Relaxed point defects in InScO6Sr4Se2Cu2 (P21/m)

Each is one defect in a periodic cell, named by the atoms that it adds and removes. Nearby atoms may have rearranged, and its site needn't be the most stable one. Unless it was free, the lattice is the bulk crystal's, which may come from another functional.

Cu in place of one In atom (Cu17In7O48Sc8Se16Sr32, charge -2), relaxed in r2SCAN:
128
Lattice="-11.6433 0 -0.0062 -5.8217 11.5784 -0.0031 0.0192 0 -15.7308" pbc="T T T"
Cu -4.326 0.032 -15.718
Cu -4.323 2.858 -15.711
Cu -10.177 5.786 -15.725
Cu -15.99 8.693 -15.731
Cu -10.192 8.677 -15.732
Cu -7.246 8.688 -15.732
Se -11.615 1.448 -14.389
Se -5.825 1.445 -14.299
Se -8.704 4.342 -14.297
Se -2.873 4.342 -14.297
Se -11.639 7.223 -14.299
Se -5.808 7.249 -14.3
Se -14.527 10.132 -14.296
Se -8.695 10.129 -14.306
Sr -5.818 4.342 -12.793
Sr -14.532 7.241 -12.797
Sr -8.709 7.233 -12.793
Sr -11.636 10.129 -12.795
Sr -8.814 1.446 -12.71
Sr -2.761 1.448 -12.722
Sr -11.623 4.239 -12.701
Sr -5.799 10.235 -12.698
O -4.33 2.924 -11.372
O -4.334 5.775 -11.366
O -10.152 8.697 -11.367
O -10.148 11.55 -11.373
O -10.148 5.784 -11.304
O -15.968 8.687 -11.305
O -10.126 2.927 -11.233
O -7.274 2.922 -11.176
O -7.286 5.776 -11.233
O -13.105 8.696 -11.246
O -7.303 8.679 -11.156
O -15.941 11.54 -11.239
O -13.091 11.55 -11.171
O -1.486 2.943 -11.147
O -13.127 5.798 -11.144
O -7.303 11.537 -11.146
Cu -11.666 1.444 -11.01
In -5.783 1.447 -10.947
Sc -8.737 4.346 -10.857
Sc -2.914 4.338 -10.898
In -11.623 7.233 -10.9
In -5.803 7.24 -10.899
Sc -14.554 10.124 -10.861
Sc -8.731 10.138 -10.902
Sr -8.997 1.448 -9.278
Sr -11.59 3.936 -9.27
Sr -5.764 10.534 -9.265
Sr -2.863 1.448 -9.24
Sr -5.714 4.331 -9.212
Sr -14.658 7.204 -9.228
Sr -8.833 7.27 -9.225
Sr -11.531 10.143 -9.214
O -5.445 1.46 -8.888
O -8.927 4.335 -8.888
O -3.109 4.306 -8.916
O -14.745 10.121 -8.891
O -8.926 10.146 -8.92
O -5.533 6.956 -8.839
O -11.353 7.533 -8.841
O -11.447 1.448 -8.742
O -6.076 4.166 -6.876
O -11.893 4.411 -6.881
O -6.067 10.089 -6.874
O -11.897 10.34 -6.881
O -8.528 1.445 -6.799
O -2.7 1.438 -6.784
O -14.318 7.173 -6.835
O -8.495 7.285 -6.832
Sr -5.896 1.441 -6.599
Sr -11.72 7.12 -6.566
Sr -5.899 7.327 -6.56
Sr -8.624 10.145 -6.552
Sr -8.616 4.286 -6.546
Sr -2.807 4.337 -6.548
Sr -14.437 10.196 -6.549
Sr -11.72 1.432 -6.427
Sc -14.531 7.231 -4.874
Sc -8.709 7.24 -4.87
Sc -8.699 1.447 -4.823
Sc -2.903 1.446 -4.82
In -11.65 4.345 -4.791
In -5.826 4.327 -4.815
In -11.647 10.147 -4.822
In -5.828 10.126 -4.782
O -10.164 0.021 -4.567
O -10.165 2.872 -4.567
O -10.158 5.815 -4.577
O -4.342 5.804 -4.589
O -15.98 8.655 -4.581
O -10.163 8.668 -4.595
O -4.33 0.012 -4.502
O -4.331 2.881 -4.508
O -13.111 8.664 -4.46
O -7.303 0.017 -4.365
O -1.467 0.025 -4.399
O -7.303 2.878 -4.372
O -1.468 2.869 -4.409
O -13.121 5.815 -4.398
O -7.29 5.811 -4.444
O -7.299 8.658 -4.403
Sr -5.815 7.219 -2.95
Sr -11.636 7.254 -2.956
Sr -11.64 1.448 -2.904
Sr -5.815 1.447 -2.926
Sr -2.919 4.344 -2.93
Sr -8.731 4.352 -2.937
Sr -14.552 10.12 -2.944
Sr -8.741 10.128 -2.932
Se -8.761 1.446 -1.5
Se -2.91 1.449 -1.481
Se -5.811 4.331 -1.455
Se -11.628 4.362 -1.5
Se -14.566 7.238 -1.478
Se -8.745 7.237 -1.471
Se -11.635 10.137 -1.46
Se -5.805 10.108 -1.498
Cu -7.317 0.035 -0.003
Cu -13.105 2.924 -0.019
Cu -10.166 2.929 -0.014
Cu -7.314 2.855 -0.005
Cu -13.094 5.781 -0.008
Cu -7.259 5.796 -0.012
Cu -4.382 5.786 -0.002
Cu -13.09 8.684 -0.013
Cu -15.987 11.538 -0.021
Cu -7.282 11.557 -0.014

Cu in place of one In atom (Cu17In7O48Sc8Se16Sr32, charge -1, atomic moments summing to 1 μB), loosely relaxed in r2SCAN:
128
Lattice="-11.6433 0 -0.0062 -5.8217 11.5784 -0.0031 0.0192 0 -15.7308" pbc="T T T"
Cu -7.299 0.02 -15.732
Cu -4.334 0.017 -15.726
Cu -4.326 2.88 -15.717
Cu -10.172 5.788 -15.727
Se -11.62 1.446 -14.365
Se -5.823 1.446 -14.3
Se -8.703 4.346 -14.277
Se -2.871 4.35 -14.28
Se -11.637 7.234 -14.278
Se -5.811 7.243 -14.28
Se -14.534 10.125 -14.277
Se -8.699 10.125 -14.29
Sr -8.773 1.448 -12.765
Sr -2.822 1.448 -12.792
Sr -11.62 4.292 -12.762
Sr -5.816 4.346 -12.797
Sr -14.53 7.241 -12.793
Sr -8.707 7.231 -12.791
Sr -11.638 10.126 -12.799
Sr -5.8 10.182 -12.76
O -4.316 2.918 -11.384
O -10.137 11.554 -11.381
O -10.153 5.761 -11.309
O -4.311 5.762 -11.322
O -15.974 8.71 -11.315
O -10.131 8.708 -11.327
O -10.216 0.043 -11.235
O -1.407 0.042 -11.166
O -13.052 2.852 -11.175
O -10.217 2.853 -11.236
O -7.295 2.915 -11.227
O -13.101 5.763 -11.168
O -7.304 5.772 -11.165
O -13.124 8.702 -11.179
O -7.277 8.71 -11.177
O -13.116 11.559 -11.219
Cu -11.642 1.447 -11.116
In -5.791 1.448 -10.959
Sc -8.755 4.319 -10.873
Sc -2.884 4.308 -10.92
In -11.618 7.232 -10.897
In -5.797 7.241 -10.896
Sc -14.578 10.153 -10.878
Sc -8.705 10.164 -10.926
Sr -9.001 1.451 -9.24
Sr -2.864 1.452 -9.223
Sr -11.606 3.96 -9.24
Sr -5.694 4.336 -9.214
Sr -14.646 7.21 -9.23
Sr -8.822 7.281 -9.227
Sr -11.516 10.129 -9.217
Sr -5.783 10.509 -9.238
O -5.471 1.461 -8.903
O -8.954 4.25 -8.912
O -3.05 4.256 -8.943
O -14.776 10.199 -8.917
O -8.867 10.195 -8.949
O -11.482 1.449 -8.753
O -5.518 6.979 -8.839
O -11.341 7.509 -8.84
O -6.071 4.164 -6.884
O -11.891 4.418 -6.869
O -6.066 10.092 -6.861
O -11.894 10.342 -6.891
O -8.541 1.439 -6.788
O -2.716 1.428 -6.777
O -14.316 7.151 -6.843
O -8.49 7.293 -6.84
Sr -5.891 1.446 -6.599
Sr -11.715 7.118 -6.554
Sr -8.62 4.268 -6.546
Sr -2.805 4.331 -6.541
Sr -5.892 7.336 -6.549
Sr -14.442 10.215 -6.549
Sr -8.623 10.151 -6.545
Sr -11.728 1.432 -6.42
Sc -14.53 7.23 -4.879
Sc -8.709 7.241 -4.876
Sc -8.701 1.447 -4.808
Sc -2.909 1.445 -4.809
In -11.649 4.345 -4.777
In -5.824 4.328 -4.819
In -11.647 10.146 -4.828
In -5.828 10.125 -4.768
O -10.157 5.817 -4.572
O -4.34 5.802 -4.58
O -15.98 8.651 -4.577
O -10.162 8.67 -4.589
O -10.164 0.019 -4.549
O -4.334 0.011 -4.49
O -10.164 2.875 -4.549
O -4.334 2.88 -4.496
O -13.112 8.664 -4.465
O -7.305 0.014 -4.364
O -1.47 0.024 -4.392
O -7.305 2.881 -4.373
O -1.47 2.87 -4.405
O -13.121 5.817 -4.39
O -7.29 5.81 -4.449
O -7.3 8.655 -4.393
Sr -11.635 7.256 -2.955
Sr -11.642 1.448 -2.898
Sr -5.816 1.446 -2.924
Sr -2.922 4.346 -2.927
Sr -8.729 4.356 -2.934
Sr -5.813 7.216 -2.949
Sr -14.551 10.115 -2.94
Sr -8.746 10.125 -2.929
Se -8.761 1.445 -1.478
Se -2.911 1.451 -1.457
Se -11.625 4.36 -1.478
Se -14.563 7.238 -1.462
Se -8.744 7.236 -1.458
Se -5.809 10.113 -1.478
Se -5.812 4.336 -1.444
Se -11.642 10.132 -1.448
Cu -13.102 2.93 -0.014
Cu -10.167 2.927 -0.005
Cu -7.311 2.87 -0.008
Cu -13.087 5.791 -0.008
Cu -7.259 5.801 -0.016
Cu -4.38 5.791 -0.004
Cu -13.093 8.679 -0.015
Cu -10.212 8.673 -0.007
Cu -7.269 8.686 -0.006
Cu -4.368 8.686 -0.002
Cu -15.992 11.539 -0.014
Cu -7.284 11.55 -0.013

Sc in place of one O atom (Cu16In8O47Sc9Se16Sr32, charge +1), loosely relaxed in r2SCAN:
128
Lattice="-11.6433 0 -0.0062 -5.8217 11.5784 -0.0031 0.0192 0 -15.7308" pbc="T T T"
Cu -4.306 0.007 -15.728
Cu -15.881 8.688 -15.736
Cu -10.041 8.764 -15.729
Cu -7.338 8.78 -15.664
Cu -7.204 11.565 -15.727
Se -11.668 1.473 -14.261
Se -5.8 1.472 -14.285
Se -8.742 4.358 -14.337
Se -2.886 4.388 -14.286
Se -11.62 7.309 -14.298
Se -5.824 7.322 -14.28
Se -14.55 10.222 -14.247
Se -8.679 10.244 -14.142
Sr -5.85 4.394 -12.913
Sr -14.52 7.33 -12.892
Sr -8.722 7.295 -12.861
Sr -8.884 1.5 -12.758
Sr -2.842 1.538 -12.753
Sr -11.652 4.29 -12.796
Sr -11.622 10.213 -12.841
Sr -5.719 10.25 -12.742
O -4.357 5.828 -11.477
O -4.396 3.017 -11.389
O -10.179 2.971 -11.271
O -7.331 3.005 -11.324
O -10.194 5.817 -11.339
O -7.346 5.878 -11.283
O -15.903 8.713 -11.283
O -13.037 8.828 -11.326
O -4.381 0.015 -11.188
O -7.378 0.089 -11.222
O -1.529 2.992 -11.246
O -13.139 5.891 -11.193
O -10.088 8.744 -11.248
O -7.177 8.891 -11.218
In -5.873 1.511 -11.112
In -11.617 7.322 -11.065
In -5.807 7.265 -11.075
O -10.279 -0.001 -10.989
Sc -8.765 4.409 -10.982
Sc -2.919 4.484 -11.038
Sc -14.517 10.182 -10.888
Sc -8.729 10.162 -10.848
O -1.699 0.214 -10.463
In -11.627 1.675 -10.203
Sr -3.449 2.092 -9.371
Sr -8.488 1.638 -9.257
Sr -5.925 4.498 -9.262
Sr -11.529 4.69 -9.235
Sr -14.525 7.19 -9.206
Sr -8.76 7.239 -9.179
Sr -11.644 9.955 -9.194
Sr -5.377 9.665 -9.148
O -5.889 1.743 -8.96
O -8.763 4.475 -8.977
O -3.139 4.496 -8.994
O -5.678 7.138 -8.922
O -11.499 7.285 -8.919
O -14.428 9.892 -8.905
O -8.762 9.91 -8.778
Sc -1.891 0.054 -8.423
O -6.039 11.365 -7.685
O -2.997 1.158 -7.097
O -6.053 4.326 -6.862
O -8.614 1.638 -6.828
O -11.629 4.474 -6.843
O -14.322 7.115 -6.776
O -11.631 9.943 -6.813
O -8.701 7.115 -6.722
Sr -5.882 1.522 -6.541
Sr -11.299 1.753 -6.533
Sr -8.653 4.365 -6.523
Sr -2.756 4.489 -6.499
Sr -5.892 6.922 -6.471
Sr -11.644 7.194 -6.473
Sr -14.287 10.004 -6.46
Sr -8.96 9.755 -6.288
In -5.762 9.946 -5.443
Sc -2.835 1.296 -5.043
Sc -8.677 1.402 -4.827
In -5.788 4.236 -4.751
Sc -14.53 7.193 -4.772
O -4.286 2.746 -4.687
O -1.437 2.776 -4.714
In -11.605 4.321 -4.703
Sc -8.694 7.119 -4.696
In -11.617 10.069 -4.675
O -15.941 11.523 -4.701
O -7.265 11.459 -4.659
O -4.289 5.688 -4.594
O -13.072 11.555 -4.557
O -10.13 2.823 -4.483
O -10.085 11.5 -4.507
O -7.236 2.783 -4.37
O -13.109 5.738 -4.369
O -7.251 5.715 -4.401
O -13.098 8.614 -4.42
O -10.166 8.561 -4.433
O -7.322 8.566 -4.396
O -10.132 5.734 -4.326
O -15.93 8.554 -4.347
Sr -11.63 1.222 -3.097
Sr -2.89 4.224 -2.965
Sr -14.643 10.075 -2.965
Sr -5.733 1.364 -2.947
Sr -8.69 4.253 -2.858
Sr -5.796 7.266 -2.92
Sr -8.579 10.078 -2.935
Sr -11.627 7.185 -2.844
Se -8.724 1.367 -1.504
Se -2.855 1.379 -1.493
Se -11.632 4.219 -1.48
Se -5.759 4.248 -1.436
Se -14.517 7.165 -1.393
Se -8.706 7.199 -1.367
Se -11.604 10.115 -1.422
Se -5.79 10.095 -1.378
Cu -7.268 0.006 -0.006
Cu -10.234 0.08 -0.007
Cu -10.152 2.807 -0.018
Cu -7.353 2.829 -0.009
Cu -4.234 2.812 -0.002
Cu -1.519 2.892 -0.007
Cu -12.974 5.707 -0.012
Cu -7.174 5.74 -0.012
Cu -10.291 5.783 -0.006
Cu -4.453 5.802 -0.002
Cu -13.157 8.761 -0.009

Sc in place of one O atom (Cu16In8O47Sc9Se16Sr32, charge +3), loosely relaxed in r2SCAN:
128
Lattice="-11.6433 0 -0.0062 -5.8217 11.5784 -0.0031 0.0192 0 -15.7308" pbc="T T T"
Cu -4.288 2.911 -15.731
Cu -7.273 8.681 -15.733
Se -11.631 1.445 -14.34
Se -5.786 1.48 -14.289
Se -8.699 4.355 -14.313
Se -2.844 4.383 -14.297
Se -11.577 7.282 -14.323
Se -5.776 7.284 -14.3
Se -14.483 10.194 -14.293
Se -8.642 10.213 -14.263
Sr -2.847 1.564 -12.895
Sr -5.809 4.382 -12.872
Sr -14.48 7.271 -12.899
Sr -11.538 10.193 -12.858
Sr -5.673 10.19 -12.892
Sr -8.828 1.495 -12.76
Sr -11.603 4.24 -12.775
Sr -8.678 7.293 -12.849
O -4.335 2.989 -11.375
O -10.132 5.819 -11.351
O -4.295 5.805 -11.38
O -15.867 8.714 -11.378
O -13.018 8.766 -11.358
O -7.242 0.032 -11.257
O -4.16 0.085 -11.284
O -7.157 8.9 -11.275
O -10.145 2.951 -11.238
O -7.272 2.973 -11.215
O -13.058 5.786 -11.213
O -7.285 5.856 -11.246
O -10.075 8.76 -11.241
In -5.776 1.487 -11.076
O -1.484 2.81 -11.146
In -11.587 7.288 -11.071
In -5.771 7.272 -11.084
O -16.036 11.557 -11.148
Sc -2.867 4.407 -10.999
Sc -14.443 10.165 -10.991
Sc -8.725 4.392 -10.943
Sc -8.701 10.15 -10.798
In -11.503 1.574 -10.165
O -7.302 11.54 -10.089
Sr -3.261 1.903 -9.375
Sr -5.316 9.802 -9.403
Sr -5.795 4.516 -9.277
Sr -8.388 1.565 -9.237
Sr -11.51 4.645 -9.237
Sr -14.521 7.19 -9.25
Sr -8.839 7.209 -9.173
Sr -11.651 9.965 -9.166
O -3.093 4.395 -8.982
O -8.843 4.524 -8.958
O -14.447 9.972 -8.971
O -5.766 1.557 -8.914
O -11.507 7.263 -8.923
O -5.565 7.302 -8.944
O -8.984 9.909 -8.722
Sc -7.588 11.256 -8.157
O -6.209 10.325 -7.1
O -2.596 1.098 -7.03
O -11.69 4.382 -6.853
O -6.134 4.618 -6.93
O -8.603 1.493 -6.819
O -14.297 7.085 -6.833
O -11.736 10.023 -6.758
O -8.803 7.175 -6.708
Sr -5.913 1.341 -6.49
Sr -8.674 4.42 -6.545
Sr -2.758 4.48 -6.538
Sr -5.971 7.141 -6.548
Sr -11.701 7.182 -6.494
Sr -14.365 10.101 -6.494
Sr -11.407 1.729 -6.446
Sr -9.156 9.738 -6.246
Sc -2.861 1.364 -4.98
O -4.313 2.822 -4.898
In -5.819 4.325 -4.879
Sc -14.581 7.222 -4.872
In -5.9 10.153 -4.941
Sc -8.7 1.457 -4.817
O -4.429 8.66 -4.833
O -10.197 0.013 -4.696
In -11.646 4.358 -4.716
Sc -8.753 7.145 -4.689
O -1.468 2.823 -4.628
O -7.362 8.678 -4.555
In -11.709 10.089 -4.597
O -10.164 11.56 -4.595
O -7.321 0.012 -4.452
O -7.246 2.847 -4.458
O -10.162 2.86 -4.536
O -4.345 5.776 -4.519
O -1.494 0.002 -4.383
O -13.146 5.799 -4.432
O -10.174 5.768 -4.368
O -7.293 5.788 -4.385
O -10.235 8.594 -4.379
O -13.224 8.663 -4.403
Sr -2.93 4.316 -2.97
Sr -5.828 7.229 -2.953
Sr -11.665 1.413 -2.933
Sr -5.797 1.449 -2.937
Sr -8.705 4.3 -2.878
Sr -14.645 10.13 -2.94
Sr -8.717 10.13 -2.855
Sr -11.698 7.202 -2.844
Se -8.754 1.43 -1.512
Se -2.935 1.454 -1.504
Se -11.668 4.294 -1.496
Se -5.797 4.302 -1.461
Se -14.593 7.228 -1.453
Se -5.816 10.106 -1.484
Se -11.662 10.151 -1.452
Se -8.735 7.226 -1.428
Cu -1.439 0.022 -0.08
Cu -10.186 0.003 -0.013
Cu -4.356 0 -0.004
Cu -7.287 0.092 -0.009
Cu -10.152 2.895 -0.01
Cu -7.311 2.865 -0.01
Cu -1.481 2.888 -0.018
Cu -10.239 5.715 -0.004
Cu -13.013 5.788 -0.011
Cu -7.222 5.796 -0.011
Cu -4.401 5.774 -0.015
Cu -13.126 8.672 -0.016
Cu -15.948 8.765 -0.012
Cu -10.128 8.765 -0.011

Sc in place of one O atom (Cu16In8O47Sc9Se16Sr32, charge +5), loosely relaxed in r2SCAN:
128
Lattice="-11.6433 0 -0.0062 -5.8217 11.5784 -0.0031 0.0192 0 -15.7308" pbc="T T T"
Cu -10.163 5.791 -15.732
Se -5.815 1.488 -14.309
Se -2.864 4.409 -14.3
Se -5.814 7.246 -14.322
Se -11.564 7.31 -14.32
Se -14.46 10.167 -14.304
Se -11.635 1.431 -14.159
Se -8.736 4.348 -14.247
Se -8.65 10.213 -14.217
Sr -3.019 1.598 -13.021
Sr -5.631 10.031 -13.016
Sr -8.674 1.471 -12.863
Sr -11.637 4.41 -12.87
Sr -5.845 4.409 -12.866
Sr -14.472 7.265 -12.899
Sr -11.513 10.176 -12.856
Sr -8.683 7.295 -12.835
O -10.15 5.795 -11.393
O -4.323 5.82 -11.376
O -15.841 8.695 -11.367
O -7.224 0.016 -11.331
O -1.574 2.809 -11.283
O -4.403 3.018 -11.348
O -12.972 8.764 -11.338
O -4.081 0.134 -11.237
In -11.669 1.431 -11.198
O -7.337 2.943 -11.217
O -13.063 5.79 -11.238
O -7.309 5.879 -11.216
O -10.012 8.779 -11.171
O -7.075 9.019 -11.223
O -16.012 11.535 -11.222
In -5.792 1.485 -11.064
Sc -2.91 4.436 -11.033
In -11.562 7.29 -11.017
In -5.782 7.293 -11.05
Sc -14.41 10.13 -11.027
O -10.241 2.907 -10.884
Sc -8.738 4.397 -10.911
Sc -8.668 10.176 -10.761
O -1.231 0.24 -9.837
Sr -3.281 1.911 -9.389
Sr -5.302 9.825 -9.387
Sr -8.463 1.498 -9.277
Sr -5.824 4.538 -9.27
Sr -11.534 4.588 -9.257
Sr -14.518 7.169 -9.241
Sr -11.66 10.076 -9.154
Sr -8.83 7.196 -9.135
O -3.057 4.394 -9.018
O -14.429 10.072 -9.005
O -5.821 1.411 -8.917
O -8.792 4.596 -8.948
O -11.476 7.172 -8.91
O -5.57 7.307 -8.919
O -8.898 9.988 -8.71
Sc -7.575 11.319 -8.033
O -6.012 10.593 -7.09
O -2.522 1.266 -7.023
O -11.695 4.18 -6.887
O -6.079 4.492 -6.911
O -8.752 1.517 -6.832
O -14.293 7.055 -6.844
O -11.724 9.926 -6.767
O -8.792 7.18 -6.705
Sr -2.757 4.435 -6.559
Sr -5.955 1.439 -6.477
Sr -8.679 4.385 -6.541
Sr -5.942 7.069 -6.512
Sr -11.717 7.213 -6.499
Sr -14.388 10.09 -6.495
Sr -11.435 1.651 -6.301
Sr -9.195 9.692 -6.253
Sc -2.861 1.378 -4.96
Sc -14.573 7.206 -4.882
O -4.437 8.636 -4.88
In -5.879 10.149 -4.935
Sc -8.725 1.448 -4.808
O -4.332 2.796 -4.792
In -5.817 4.31 -4.832
In -11.65 4.332 -4.746
Sc -8.753 7.135 -4.694
O -7.36 8.692 -4.584
In -11.714 10.083 -4.614
O -10.144 11.537 -4.631
O -15.998 11.566 -4.59
O -7.306 0.027 -4.504
O -7.277 2.842 -4.468
O -1.483 2.825 -4.531
O -13.128 5.786 -4.458
O -4.344 5.77 -4.525
O -1.464 0.024 -4.417
O -10.194 2.823 -4.447
O -10.168 5.735 -4.419
O -7.281 5.789 -4.402
O -10.239 8.578 -4.373
O -13.237 8.665 -4.405
Sr -2.92 4.304 -2.97
Sr -5.824 7.234 -2.958
Sr -11.669 1.409 -2.867
Sr -5.791 1.442 -2.946
Sr -8.725 4.287 -2.89
Sr -11.695 7.182 -2.87
Sr -14.632 10.136 -2.929
Sr -8.705 10.14 -2.883
Se -5.821 4.334 -1.478
Se -14.593 7.219 -1.492
Se -8.733 7.225 -1.456
Se -11.651 10.112 -1.479
Se -8.74 1.427 -1.422
Se -2.932 1.449 -1.397
Se -11.655 4.3 -1.401
Se -5.816 10.112 -1.404
Cu -10.183 0.004 -0.005
Cu -7.203 0.013 -0.042
Cu -1.45 0.005 -0.015
Cu -10.151 2.901 -0.011
Cu -1.464 2.893 0
Cu -7.315 2.975 -0.01
Cu -4.394 2.983 -0.014
Cu -7.293 5.782 -0.018
Cu -4.376 5.787 -0.029
Cu -13.056 5.859 -0.018
Cu -13.139 8.631 -0.029
Cu -15.917 8.679 -0.016
Cu -7.366 8.689 -0.007
Cu -10.087 8.763 -0.012
Cu -10.219 11.507 -0.021

Sc in place of one O atom (Cu16In8O47Sc9Se16Sr32, charge -1), relaxed in r2SCAN:
128
Lattice="-11.6433 0 -0.0062 -5.8217 11.5784 -0.0031 0.0192 0 -15.7308" pbc="T T T"
Se -11.74 1.387 -14.533
Se -5.889 7.138 -14.483
Se -14.507 10.02 -14.485
Se -5.836 1.514 -14.37
Se -11.629 7.181 -14.425
Se -8.76 10.115 -14.37
Se -2.934 4.337 -14.294
Se -9.134 4.241 -13.298
Sr -8.825 1.242 -13.118
Sr -14.617 7.225 -13.003
Sr -5.978 4.398 -12.933
Sr -8.649 7.25 -12.945
Sr -11.587 10.127 -12.936
Sr -5.835 10.061 -12.943
Sr -2.947 1.465 -12.783
Sr -11.937 4.094 -12.483
O -15.906 11.283 -11.556
O -10.099 8.727 -11.459
O -13.132 11.514 -11.524
O -4.315 8.612 -11.412
O -4.358 0.013 -11.333
O -4.809 3.042 -11.307
O -4.172 5.824 -11.272
O -13.086 8.528 -11.342
O -7.26 8.669 -11.273
O -7.224 11.495 -11.298
In -11.385 1.365 -11.206
In -11.488 7.144 -11.232
O -7.362 5.752 -11.13
Sc -14.489 10.012 -11.098
O -1.969 2.848 -11.043
In -5.788 7.183 -10.964
Sc -8.694 10.154 -11.015
In -6.02 1.431 -10.922
Sc -8.932 4.343 -10.614
O -7.684 2.819 -10.433
Sc -3.238 4.214 -10.44
O -10.894 4.004 -10.2
O -13.375 5.288 -9.274
Sr -14.585 7.418 -9.27
Sr -11.587 9.963 -9.25
Sr -5.716 10.167 -9.328
Sr -3.452 1.127 -9.18
Sr -6.077 4.43 -9.181
Sr -8.715 1.012 -9.134
Sr -8.563 7.533 -9.136
O -14.53 10.035 -9.077
O -8.833 10.147 -9.002
O -11.153 0.934 -8.885
O -5.87 0.919 -8.873
Sc -11.29 5.443 -8.898
O -5.627 7.206 -8.867
Sr -12.587 2.853 -8.804
O -9.064 5.212 -8.772
O -11.199 7.476 -8.829
O -3.786 3.543 -8.655
O -11.614 4.487 -7.08
O -2.229 1.318 -7.031
O -6.352 4.12 -6.903
O -11.894 9.962 -6.884
O -14.361 7.432 -6.823
O -8.357 7.623 -6.759
O -5.746 10.071 -6.803
O -8.619 1.303 -6.741
Sr -2.868 4.689 -6.739
Sr -5.981 1.586 -6.567
Sr -14.41 10.077 -6.56
Sr -8.449 10.163 -6.55
Sr -11.356 1.053 -6.459
Sr -8.724 4.442 -6.513
Sr -5.793 7.451 -6.499
Sr -11.645 7.5 -6.413
Sc -2.726 1.52 -5.112
O -4.181 2.956 -4.932
In -11.566 4.376 -4.939
In -5.779 4.366 -4.897
O -4.222 0.109 -4.821
Sc -8.642 1.464 -4.754
O -4.297 5.863 -4.848
Sc -14.474 7.3 -4.833
Sc -8.629 7.334 -4.83
In -11.558 10.218 -4.835
O -10.108 5.886 -4.702
O -10.072 2.936 -4.614
O -13.038 5.845 -4.592
In -5.719 10.141 -4.634
O -1.371 0.07 -4.49
O -12.98 2.901 -4.521
O -7.233 5.861 -4.511
O -15.889 8.685 -4.455
O -10.1 8.743 -4.535
O -10.08 0.051 -4.409
O -7.197 0.06 -4.418
O -7.197 2.865 -4.395
O -13.029 8.7 -4.43
O -7.21 8.719 -4.365
Sr -2.777 4.333 -3.099
Sr -5.695 1.494 -3.001
Sr -8.633 4.389 -2.964
Sr -11.559 7.252 -2.964
Sr -8.676 10.243 -3
Sr -11.573 1.535 -2.889
Sr -5.752 7.228 -2.947
Sr -14.436 10.165 -2.89
Se -5.534 4.381 -1.771
Se -2.871 1.497 -1.569
Se -14.47 7.232 -1.562
Se -8.648 7.388 -1.641
Se -5.757 10.131 -1.556
Se -11.516 10.195 -1.57
Se -11.513 4.373 -1.473
Se -8.656 1.48 -1.422
Cu -7.57 5.534 -0.196
Cu -10.099 6.039 -0.207
Cu -10.188 0.016 -0.115
Cu -4.314 0.124 -0.071
Cu -4.337 2.915 -0.104
Cu -13.104 3.028 -0.093
Cu -6.991 3.137 -0.145
Cu -13.134 5.677 -0.108
Cu -4.276 5.763 -0.121
Cu -4.417 8.584 -0.101
Cu -12.912 8.709 -0.111
Cu -10.194 8.661 -0.108
Cu -7.263 8.781 -0.115
Cu -7.355 11.496 -0.094
Cu -12.968 11.56 -0.116
Cu -9.267 3.78 -0.046
